Relaxed point defects in InPHgSe (Pmn21)

Each is one defect in a periodic cell, named by the atoms that it adds and removes. Nearby atoms may have rearranged, and its site needn't be the most stable one. Unless it was free, the lattice is the bulk crystal's, which may come from another functional.

Hg in place of one Se atom (Hg13In12P12Se11, charge +2), relaxed in r2SCAN:
48
Lattice="0 8.5785 -6.0471 0 8.5785 6.0471 12.6538 0 0" pbc="T T T"
P 2.111 9.5 -4.683
P 10.556 9.504 -4.671
P 6.333 9.542 -4.642
Hg 2.559 11.456 -3.313
Hg 10.122 11.471 -3.309
In 2.129 7.513 -3.056
In 6.321 7.524 -3.076
Hg 6.333 11.452 -3.096
In 10.512 7.518 -3.045
P 12.649 7.555 -1.652
P 4.22 7.584 -1.63
P 8.416 7.587 -1.628
Se 0.005 3.296 -1.462
Hg 0.022 11.861 -1.528
Se 4.226 3.271 -1.431
Se 8.442 3.268 -1.429
Se 4.24 11.874 -1.375
Se 8.424 11.881 -1.382
In 4.25 1.037 -0.057
In 8.423 1.036 -0.052
In 0.002 1.108 -0.057
Hg 0 5.655 -0.052
Hg 4.243 5.677 -0.073
Hg 8.377 5.676 -0.074
In 4.239 9.584 -0.063
In 8.414 9.593 -0.07
Hg 4.234 14.349 -0.041
Hg 8.393 14.359 -0.031
In 0.003 9.328 0.122
Hg 12.636 14.575 0.138
P 2.143 9.556 1.401
P 6.329 9.553 1.383
P 10.511 9.562 1.394
Se 2.1 5.319 1.617
Se 6.315 5.297 1.608
Se 10.54 5.326 1.601
Se 2.114 13.865 1.573
Se 6.319 13.868 1.593
Se 10.524 13.871 1.586
In 2.142 7.545 3.012
In 6.334 7.547 2.955
In 10.523 7.549 3.003
Hg 2.13 11.436 2.991
Hg 6.338 11.433 2.968
Hg 10.541 11.436 2.989
P 4.248 7.626 4.408
P 8.421 7.626 4.409
P 0.003 7.665 4.396
